Relaxed crystal structures

Ag3GeS4 (I-42m), relaxed in r2SCAN:
{"group": "I-42m", "cell": {"a": 5.663, "c": 11.154}, "sites": [["Ag", "2a", 0, 0, 0], ["Ag", "4d", 0, 0.5, 0.25], ["Ge", "2b", 0, 0, 0.5], ["S", "8i", 0.2275, 0.2275, 0.3843]]}

In4GeSb2Te (I-42m), relaxed in r2SCAN:
{"group": "I-42m", "cell": {"a": 6.477, "c": 12.968}, "sites": [["In", "8i", 0.2281, 0.2281, 0.1226], ["Ge", "2a", 0, 0, 0], ["Sb", "4d", 0, 0.5, 0.25], ["Te", "2b", 0, 0, 0.5]]}

Cu3GeSe4 (I-42m), relaxed in r2SCAN:
{"group": "I-42m", "cell": {"a": 5.511, "c": 11.101}, "sites": [["Cu", "2a", 0, 0, 0], ["Cu", "4d", 0, 0.5, 0.25], ["Ge", "2b", 0, 0, 0.5], ["Se", "8i", 0.2484, 0.2484, 0.1269]]}

Ni3GeS4 (C2), relaxed in r2SCAN:
{"group": "C2", "cell": {"a": 11.519, "b": 5.032, "c": 5.165, "beta": 114.03}, "sites": [["Ni", "2a", 0, 0, 0], ["Ni", "4c", 0.2476, 0.4577, 0.2177], ["Ge", "2b", 0, 0.4581, 0.5], ["S", "4c", 0.1174, 0.7131, 0.8791], ["S", "4c", 0.1372, 0.2006, 0.3948]]}

Cu2ZnGeSe4 (I-42m), relaxed in r2SCAN:
{"group": "I-42m", "cell": {"a": 5.58, "c": 11.187}, "sites": [["Cu", "4d", 0, 0.5, 0.25], ["Zn", "2a", 0, 0, 0], ["Ge", "2b", 0, 0, 0.5], ["Se", "8i", 0.2451, 0.2451, 0.3709]]}

Cu2CdGeSe4 (I-42m), relaxed in r2SCAN:
{"group": "I-42m", "cell": {"a": 5.773, "c": 11.081}, "sites": [["Cu", "4d", 0, 0.5, 0.25], ["Cd", "2a", 0, 0, 0], ["Ge", "2b", 0, 0, 0.5], ["Se", "8i", 0.2307, 0.2307, 0.3648]]}

Cu2ZnGeTe4 (I-42m), relaxed in r2SCAN:
{"group": "I-42m", "cell": {"a": 6.03, "c": 11.971}, "sites": [["Cu", "4d", 0, 0.5, 0.25], ["Zn", "2a", 0, 0, 0], ["Ge", "2b", 0, 0, 0.5], ["Te", "8i", 0.2484, 0.2484, 0.3675]]}

Cu2ZnSnSe4 (I-42m), relaxed in r2SCAN:
{"group": "I-42m", "cell": {"a": 5.69, "c": 11.416}, "sites": [["Cu", "4d", 0, 0.5, 0.25], ["Zn", "2a", 0, 0, 0], ["Sn", "2b", 0, 0, 0.5], ["Se", "8i", 0.2589, 0.2589, 0.3658]]}

In4GeBi2Te (I-42m), relaxed in r2SCAN:
{"group": "I-42m", "cell": {"a": 6.574, "c": 13.193}, "sites": [["In", "8i", 0.2282, 0.2282, 0.1194], ["Ge", "2a", 0, 0, 0], ["Bi", "4d", 0, 0.5, 0.25], ["Te", "2b", 0, 0, 0.5]]}

Cu2CdGeTe4 (I-42m), relaxed in r2SCAN:
{"group": "I-42m", "cell": {"a": 6.183, "c": 11.994}, "sites": [["Cu", "4d", 0, 0.5, 0.25], ["Cd", "2a", 0, 0, 0], ["Ge", "2b", 0, 0, 0.5], ["Te", "8i", 0.2356, 0.2356, 0.3625]]}
